Relaxed point defects in WRe4C3 (P-6m2)

Each is one defect in a periodic cell, named by the atoms that it adds and removes. Nearby atoms may have rearranged, and its site needn't be the most stable one. Unless it was free, the lattice is the bulk crystal's, which may come from another functional.

Cu in place of one W atom (C36CuRe48W11), relaxed in r2SCAN:
96
Lattice="-8.5781 -4.9526 0 8.5781 -4.9526 0 0 0 12.7006" pbc="T T T"
W -2.839 -8.261 0.001
Cu 0.002 -8.253 0.001
W 2.844 -8.261 0.001
W -7.148 -5.757 0.001
W -4.276 -5.783 0.001
W -1.412 -5.788 0.001
W 1.416 -5.788 0.001
W 4.281 -5.783 0.001
W 7.153 -5.757 0.001
W -2.857 -3.3 0.001
W 0.003 -3.288 0.001
W 2.862 -3.3 0.001
C -5.709 -6.606 1.437
C -2.849 -6.607 1.436
C 2.854 -6.607 1.436
C -4.279 -4.13 1.437
C -1.427 -4.118 1.437
C 1.432 -4.117 1.437
C 4.285 -4.13 1.436
C -2.864 -1.653 1.436
C 0.003 -1.64 1.436
C 0.003 -6.535 1.506
C -7.087 -4.159 1.506
C 7.093 -4.159 1.505
Re 0.002 -8.253 2.747
Re -7.133 -5.783 2.82
Re -4.284 -5.778 2.823
Re -1.427 -5.762 2.82
Re 1.432 -5.762 2.82
Re 4.289 -5.778 2.823
Re -5.704 -3.308 2.82
Re -2.857 -3.3 2.824
Re 0.003 -3.297 2.823
Re 2.862 -3.3 2.824
Re 5.709 -3.308 2.82
Re -1.44 -0.831 2.82
Re -1.426 -9.078 4.95
Re 1.431 -9.078 4.949
Re 0.002 -6.603 4.949
Re -5.714 -6.598 4.958
Re -2.849 -6.606 4.958
Re 2.854 -6.607 4.958
Re 5.719 -6.598 4.958
Re -4.289 -4.13 4.958
Re -1.423 -4.126 4.958
Re 1.428 -4.126 4.958
Re 4.294 -4.13 4.958
Re 0.003 -1.64 4.958
C -2.853 -8.257 6.351
C 0.003 -8.253 6.351
C -7.144 -5.772 6.351
C -4.281 -5.78 6.351
C -1.422 -5.778 6.351
C 1.427 -5.778 6.351
C 4.285 -5.78 6.351
C 7.15 -5.772 6.351
C -5.72 -3.304 6.351
C -2.857 -3.3 6.351
C 0.003 -3.294 6.351
C 2.862 -3.3 6.351
Re -5.714 -6.598 7.744
Re -2.849 -6.607 7.744
Re 2.854 -6.607 7.744
Re 5.719 -6.598 7.744
Re -4.289 -4.13 7.744
Re -1.423 -4.126 7.744
Re 1.428 -4.126 7.744
Re 4.294 -4.13 7.744
Re 0.003 -1.64 7.744
Re -1.426 -9.078 7.753
Re 0.003 -6.603 7.753
Re -7.146 -4.125 7.753
Re -7.133 -5.784 9.882
Re -4.284 -5.778 9.88
Re -1.427 -5.762 9.882
Re 1.432 -5.762 9.883
Re 4.289 -5.778 9.88
Re -5.704 -3.308 9.883
Re -2.857 -3.3 9.878
Re 0.003 -3.297 9.88
Re 2.862 -3.3 9.878
Re 5.709 -3.308 9.882
Re -1.44 -0.831 9.882
Re 0.003 -8.253 9.955
C 0.003 -6.535 11.197
C -7.087 -4.159 11.197
C 7.093 -4.159 11.198
C -5.709 -6.606 11.266
C -2.849 -6.607 11.267
C 2.854 -6.606 11.267
C -4.279 -4.13 11.266
C -1.427 -4.117 11.266
C 1.432 -4.117 11.266
C 4.285 -4.13 11.266
C -2.864 -1.653 11.266
C 0.003 -1.64 11.267

Cu in place of one Re atom (C36CuRe47W12), relaxed in r2SCAN:
96
Lattice="-8.5781 -4.9526 0 8.5781 -4.9526 0 0 0 12.7006" pbc="T T T"
W -2.859 -8.252 0.002
W -4.294 -5.775 0.004
W -1.431 -5.779 0.002
W 1.43 -5.784 0.004
W 4.291 -5.779 0.002
W -2.86 -3.3 0.002
W 0.002 -3.303 0.002
W 2.858 -3.303 0.002
W -1.424 -0.822 0.004
C -2.867 -6.599 1.45
C -7.148 -4.127 1.421
C -1.43 -4.127 1.444
C 1.43 -4.135 1.45
C 4.289 -4.127 1.444
C -2.852 -1.647 1.45
C -1.427 -9.07 1.451
C -0.007 -6.611 1.451
C 2.867 -6.611 1.451
C -4.292 -4.117 1.451
C 0.01 -1.653 1.451
C 2.849 -1.653 1.451
Re 0.013 -8.262 2.811
Re -2.864 -8.248 2.823
Re -7.148 -5.763 2.811
Re -4.302 -5.771 2.83
Re -1.437 -5.777 2.823
Re 1.43 -5.793 2.83
Re 4.296 -5.777 2.823
Re -5.732 -3.309 2.811
Re -2.855 -3.296 2.823
Re 0.003 -3.308 2.823
Re 2.856 -3.308 2.823
Re -1.417 -0.818 2.83
Cu -7.148 -4.127 4.948
Re -2.868 -6.599 4.956
Re -0.007 -6.599 4.958
Re 2.866 -6.599 4.958
Re -4.282 -4.124 4.958
Re -1.43 -4.127 4.957
Re 1.43 -4.137 4.956
Re 4.289 -4.127 4.957
Re 7.142 -4.124 4.958
Re 0 -1.659 4.958
Re 2.86 -1.659 4.958
Re -2.851 -1.646 4.956
C -2.865 -8.246 6.35
C -4.299 -5.772 6.338
C -1.439 -5.777 6.35
C 1.43 -5.789 6.338
C 4.299 -5.777 6.35
C -2.854 -3.294 6.35
C 0.004 -3.31 6.35
C 2.855 -3.31 6.35
C -1.42 -0.82 6.338
C -0.041 -8.231 6.4
C -5.678 -3.278 6.4
C 1.43 -0.872 6.4
Re -2.868 -6.599 7.744
Re -0.007 -6.599 7.739
Re 2.866 -6.599 7.739
Re -7.148 -4.127 7.661
Re -4.281 -4.124 7.739
Re -1.43 -4.127 7.742
Re 1.43 -4.137 7.744
Re 4.289 -4.127 7.742
Re 7.141 -4.124 7.739
Re -0.001 -1.659 7.739
Re 2.86 -1.659 7.739
Re -2.851 -1.646 7.744
Re -2.86 -8.251 9.879
Re 0 -8.255 9.87
Re -4.295 -5.775 9.886
Re -1.433 -5.779 9.879
Re 1.43 -5.785 9.886
Re 4.292 -5.779 9.879
Re -5.719 -3.302 9.87
Re -2.858 -3.299 9.879
Re 0.002 -3.304 9.879
Re 2.857 -3.304 9.879
Re -1.424 -0.822 9.886
Re 1.43 -0.825 9.87
C -7.148 -4.127 11.246
C -1.428 -9.075 11.253
C -2.864 -6.601 11.258
C -0.003 -6.607 11.253
C 2.863 -6.607 11.253
C -4.29 -4.123 11.253
C -1.43 -4.127 11.253
C 1.43 -4.133 11.258
C 4.289 -4.127 11.253
C 0.004 -1.652 11.253
C 2.855 -1.652 11.253
C -2.854 -1.648 11.258
W 0 -8.254 12.696
W -5.719 -3.302 12.696
W 1.43 -0.825 12.696

Cu in place of one C atom (C35CuRe48W12), relaxed in r2SCAN:
96
Lattice="-8.5781 -4.9526 0 8.5781 -4.9526 0 0 0 12.7006" pbc="T T T"
W 0.003 -8.253 0.001
W -7.144 -5.777 0.001
W -4.285 -5.777 0.001
W -1.426 -5.775 0.001
W 1.431 -5.774 0.001
W 4.29 -5.777 0.001
W 7.149 -5.777 0.001
W -5.715 -3.302 0.001
W -2.857 -3.3 0.001
W 0.003 -3.299 0.001
W 2.862 -3.3 0.001
W 5.72 -3.302 0.001
C -5.708 -6.605 1.441
C -2.853 -6.604 1.438
C 0.003 -6.598 1.443
C 2.859 -6.604 1.438
C 5.714 -6.605 1.441
C -7.142 -4.128 1.443
C -4.28 -4.131 1.441
C -1.426 -4.118 1.441
C 1.431 -4.118 1.441
C 4.285 -4.131 1.441
C 7.147 -4.128 1.443
C 0.003 -1.646 1.438
Re 0.003 -8.253 2.815
Re -4.281 -5.78 2.817
Re -1.433 -5.763 2.8
Re 1.438 -5.763 2.8
Re 4.286 -5.78 2.817
Re -5.701 -3.302 2.8
Re -2.857 -3.3 2.82
Re 0.003 -3.293 2.817
Re 2.862 -3.3 2.82
Re 5.707 -3.302 2.8
Re -1.436 -0.836 2.8
Re 1.441 -0.836 2.8
Re 0.002 -6.49 4.871
Re -7.049 -4.182 4.871
Re 7.054 -4.182 4.871
Re -5.706 -6.606 4.955
Re -2.847 -6.608 4.956
Re 2.852 -6.608 4.956
Re 5.711 -6.606 4.955
Re -4.278 -4.132 4.955
Re -1.425 -4.115 4.955
Re 1.431 -4.115 4.955
Re 4.283 -4.132 4.955
Re 0.003 -1.638 4.956
Cu 0.003 -8.253 6.351
C -7.133 -5.769 6.351
C -4.277 -5.782 6.351
C -1.414 -5.769 6.351
C 1.419 -5.769 6.351
C 4.282 -5.782 6.351
C 7.138 -5.769 6.351
C -5.717 -3.315 6.351
C -2.857 -3.3 6.351
C 0.003 -3.29 6.351
C 2.862 -3.3 6.351
C 5.722 -3.315 6.351
Re -5.706 -6.606 7.747
Re -2.847 -6.608 7.746
Re 2.852 -6.608 7.746
Re 5.711 -6.606 7.747
Re -4.278 -4.132 7.747
Re -1.425 -4.115 7.747
Re 1.431 -4.115 7.747
Re 4.283 -4.133 7.747
Re 0.003 -1.638 7.746
Re 0.002 -6.49 7.831
Re -7.049 -4.182 7.831
Re 7.054 -4.182 7.831
Re 0.003 -8.253 9.888
Re -4.28 -5.78 9.885
Re -1.433 -5.763 9.902
Re 1.438 -5.763 9.902
Re 4.286 -5.78 9.885
Re -5.701 -3.302 9.902
Re -2.857 -3.3 9.883
Re 0.003 -3.293 9.885
Re 2.862 -3.3 9.883
Re 5.707 -3.302 9.902
Re -1.436 -0.836 9.902
Re 1.441 -0.836 9.902
C -5.708 -6.605 11.261
C -2.853 -6.604 11.265
C 0.003 -6.598 11.259
C 2.859 -6.604 11.265
C 5.714 -6.605 11.261
C -7.142 -4.128 11.259
C -4.28 -4.131 11.261
C -1.426 -4.118 11.261
C 1.431 -4.118 11.261
C 4.285 -4.131 11.261
C 7.147 -4.128 11.259
C 0.003 -1.646 11.265
